Relaxed structures from a DFT study of HfO2 (P21/c); baddeleyite structure, axes a < b < c, β = 100°, in biaxial tension in (100)

They can include metastable forms, forms that only their symmetry keeps from distorting, and reference structures, such as a clean host or a free molecule. Many lattices were held, and may come from another functional.

The crystal (HfO2), relaxed in r2SCAN with its biaxial tensile strain held at 0.8% and its other strains free:
{"group": "P2_1/c", "cell": {"a": 5.078, "b": 5.222, "c": 5.323, "beta": 99.5}, "sites": [["Hf", "4e", 0.2769, 0.043, 0.2085], ["O", "4e", 0.0701, 0.1661, 0.8449], ["O", "4e", 0.4474, 0.7417, 0.9778]]}

The crystal (HfO2), relaxed in r2SCAN with its biaxial tensile strain held at 2% and its other strains free:
{"group": "P2_1/c", "cell": {"a": 5.032, "b": 5.284, "c": 5.386, "beta": 99.47}, "sites": [["Hf", "4e", 0.2773, 0.0449, 0.2097], ["O", "4e", 0.0695, 0.1676, 0.8476], ["O", "4e", 0.4467, 0.7408, 0.975]]}

The crystal (HfO2), relaxed in r2SCAN with its biaxial tensile strain held at 4% and its other strains free:
{"group": "P2_1/c", "cell": {"a": 4.964, "b": 5.387, "c": 5.492, "beta": 99.61}, "sites": [["Hf", "4e", 0.2226, 0.5504, 0.287], ["O", "4e", 0.0519, 0.2379, 0.5327], ["O", "4e", 0.4322, 0.6683, 0.6489]]}

The crystal (HfO2), relaxed in r2SCAN with its biaxial tensile strain held at 6% and its other strains free:
{"group": "P2_1/c", "cell": {"a": 5.722, "b": 5.491, "c": 5.598, "beta": 113.36}, "sites": [["Hf", "4e", 0.2499, 0.5963, 0.7501], ["O", "4e", 0.0331, 0.662, 0.3515], ["O", "4e", 0.466, 0.6611, 0.1489]]}

The crystal (HfO2), relaxed in r2SCAN with its biaxial tensile strain held at 3% and its other strains free:
{"group": "P2_1/c", "cell": {"a": 4.996, "b": 5.336, "c": 5.439, "beta": 99.51}, "sites": [["Hf", "4e", 0.2775, 0.0471, 0.211], ["O", "4e", 0.0689, 0.168, 0.8492], ["O", "4e", 0.447, 0.7396, 0.9719]]}

The crystal (HfO2), relaxed in r2SCAN with its biaxial tensile strain held at 5.5% and its other strains free:
{"group": "P2_1/c", "cell": {"a": 5.679, "b": 5.465, "c": 5.571, "beta": 112.14}, "sites": [["Hf", "4e", 0.2499, 0.5921, 0.2502], ["O", "4e", 0.0288, 0.6729, 0.8589], ["O", "4e", 0.4704, 0.6721, 0.6417]]}

The crystal (HfO2), relaxed in r2SCAN with its biaxial tensile strain held at 5.25% and its other strains free:
{"group": "P2_1/c", "cell": {"a": 4.956, "b": 5.452, "c": 5.558, "beta": 100.42}, "sites": [["Hf", "4e", 0.2756, 0.059, 0.2184], ["O", "4e", 0.063, 0.1698, 0.8559], ["O", "4e", 0.4542, 0.7331, 0.9554]]}

The crystal (HfO2), relaxed in r2SCAN with its biaxial tensile strain held at 4.79% and its other strains free:
{"group": "P2_1/c", "cell": {"a": 4.95, "b": 5.428, "c": 5.534, "beta": 99.96}, "sites": [["Hf", "4e", 0.2768, 0.0548, 0.2156], ["O", "4e", 0.0658, 0.1687, 0.8533], ["O", "4e", 0.4507, 0.7355, 0.9616]]}

The crystal (HfO2), relaxed in r2SCAN with its biaxial tensile strain held at 5% and its other strains free:
{"group": "P2_1/c", "cell": {"a": 4.95, "b": 5.439, "c": 5.545, "beta": 100.11}, "sites": [["Hf", "4e", 0.2763, 0.0563, 0.2167], ["O", "4e", 0.0648, 0.1691, 0.8544], ["O", "4e", 0.4519, 0.7346, 0.959]]}

The crystal (HfO2), relaxed in PBEsol with its biaxial tensile strain held at 0.8% and its other strains free:
{"group": "P2_1/c", "cell": {"a": 5.065, "b": 5.219, "c": 5.307, "beta": 99.66}, "sites": [["Hf", "4e", 0.2777, 0.044, 0.2085], ["O", "4e", 0.0707, 0.1641, 0.843], ["O", "4e", 0.4466, 0.7413, 0.979]]}

The crystal (HfO2), relaxed in PBEsol with its biaxial tensile strain held at 2% and its other strains free:
{"group": "P2_1/c", "cell": {"a": 5.017, "b": 5.281, "c": 5.371, "beta": 99.61}, "sites": [["Hf", "4e", 0.2783, 0.0459, 0.2096], ["O", "4e", 0.0701, 0.1657, 0.846], ["O", "4e", 0.4458, 0.7404, 0.9763]]}

The crystal (HfO2), relaxed in PBEsol with its biaxial tensile strain held at 4% and its other strains free:
{"group": "P2_1/c", "cell": {"a": 4.944, "b": 5.385, "c": 5.476, "beta": 99.71}, "sites": [["Hf", "4e", 0.2214, 0.5512, 0.2872], ["O", "4e", 0.0533, 0.2374, 0.5307], ["O", "4e", 0.4313, 0.6663, 0.6504]]}

The crystal (HfO2), relaxed in PBEsol with its biaxial tensile strain held at 6% and its other strains free:
{"group": "P2_1/c", "cell": {"a": 5.67, "b": 5.488, "c": 5.581, "beta": 112.52}, "sites": [["Hf", "4e", 0.2499, 0.5941, 0.25], ["O", "4e", 0.0304, 0.6685, 0.8564], ["O", "4e", 0.4694, 0.6684, 0.6436]]}

The crystal (HfO2), relaxed in PBEsol with its biaxial tensile strain held at 3% and its other strains free:
{"group": "P2_1/c", "cell": {"a": 4.98, "b": 5.333, "c": 5.423, "beta": 99.65}, "sites": [["Hf", "4e", 0.2215, 0.5483, 0.2889], ["O", "4e", 0.054, 0.2391, 0.5268], ["O", "4e", 0.4307, 0.6664, 0.652]]}

The crystal (HfO2), relaxed in PBEsol with its biaxial tensile strain held at 5.5% and its other strains free:
{"group": "P2_1/c", "cell": {"a": 4.941, "b": 5.462, "c": 5.555, "beta": 100.74}, "sites": [["Hf", "4e", 0.2759, 0.0617, 0.2196], ["O", "4e", 0.0623, 0.1688, 0.8561], ["O", "4e", 0.4546, 0.7317, 0.954]]}

The crystal (HfO2), relaxed in PBEsol with its biaxial tensile strain held at 5.25% and its other strains free:
{"group": "P2_1/c", "cell": {"a": 4.927, "b": 5.449, "c": 5.542, "beta": 100.32}, "sites": [["Hf", "4e", 0.2228, 0.5585, 0.2827], ["O", "4e", 0.0486, 0.2334, 0.5409], ["O", "4e", 0.4352, 0.6677, 0.6461]]}

The crystal (HfO2), relaxed in PBEsol with its biaxial tensile strain held at 5% and its other strains free:
{"group": "P2_1/c", "cell": {"a": 4.926, "b": 5.437, "c": 5.528, "beta": 100.12}, "sites": [["Hf", "4e", 0.2223, 0.5565, 0.2839], ["O", "4e", 0.0502, 0.2345, 0.538], ["O", "4e", 0.4339, 0.6673, 0.6473]]}

The crystal (HfO2), relaxed in RPBE with its biaxial tensile strain held at 0.8% and its other strains free:
{"group": "P2_1/c", "cell": {"a": 5.171, "b": 5.28, "c": 5.436, "beta": 99.74}, "sites": [["Hf", "4e", 0.2248, 0.545, 0.7908], ["O", "4e", 0.0494, 0.2424, 0.0277], ["O", "4e", 0.4347, 0.6745, 0.1474]]}

The crystal (HfO2), relaxed in RPBE with its biaxial tensile strain held at 2% and its other strains free:
{"group": "P2_1/c", "cell": {"a": 5.134, "b": 5.343, "c": 5.501, "beta": 99.87}, "sites": [["Hf", "4e", 0.225, 0.5484, 0.7884], ["O", "4e", 0.0482, 0.2408, 0.0331], ["O", "4e", 0.436, 0.6751, 0.1451]]}

The crystal (HfO2), relaxed in RPBE with its biaxial tensile strain held at 4% and its other strains free:
{"group": "P2_1/c", "cell": {"a": 5.773, "b": 5.447, "c": 5.609, "beta": 111.44}, "sites": [["Hf", "4e", 0.2503, 0.5883, 0.7496], ["O", "4e", 0.0284, 0.6792, 0.363], ["O", "4e", 0.4732, 0.6814, 0.1349]]}

The crystal (HfO2), relaxed in RPBE with its biaxial tensile strain held at 1.4% and its other strains free:
{"group": "P2_1/c", "cell": {"a": 5.151, "b": 5.311, "c": 5.469, "beta": 99.77}, "sites": [["Hf", "4e", 0.2248, 0.5464, 0.7898], ["O", "4e", 0.0491, 0.2417, 0.03], ["O", "4e", 0.4352, 0.6749, 0.1462]]}

The crystal (HfO2), relaxed in RPBE with its biaxial tensile strain held at 1.7% and its other strains free:
{"group": "P2_1/c", "cell": {"a": 5.142, "b": 5.327, "c": 5.485, "beta": 99.81}, "sites": [["Hf", "4e", 0.2249, 0.5474, 0.7892], ["O", "4e", 0.0488, 0.2413, 0.0314], ["O", "4e", 0.4356, 0.6751, 0.1457]]}

The crystal (HfO2), relaxed in RPBE with its biaxial tensile strain held at 2.5% and its other strains free:
{"group": "P2_1/c", "cell": {"a": 5.121, "b": 5.369, "c": 5.528, "beta": 99.97}, "sites": [["Hf", "4e", 0.2252, 0.5504, 0.7871], ["O", "4e", 0.0472, 0.2398, 0.0361], ["O", "4e", 0.4367, 0.6752, 0.1441]]}

The crystal (HfO2), relaxed in RPBE with its biaxial tensile strain held at 3.25% and its other strains free:
{"group": "P2_1/c", "cell": {"a": 5.128, "b": 5.408, "c": 5.569, "beta": 100.63}, "sites": [["Hf", "4e", 0.2268, 0.5566, 0.7825], ["O", "4e", 0.0418, 0.2368, 0.0455], ["O", "4e", 0.4406, 0.6769, 0.1404]]}

The crystal (HfO2), relaxed in RPBE with its biaxial tensile strain held at 3% and its other strains free:
{"group": "P2_1/c", "cell": {"a": 5.119, "b": 5.395, "c": 5.555, "beta": 100.29}, "sites": [["Hf", "4e", 0.226, 0.5538, 0.7847], ["O", "4e", 0.0446, 0.2381, 0.0412], ["O", "4e", 0.4386, 0.6759, 0.1422]]}
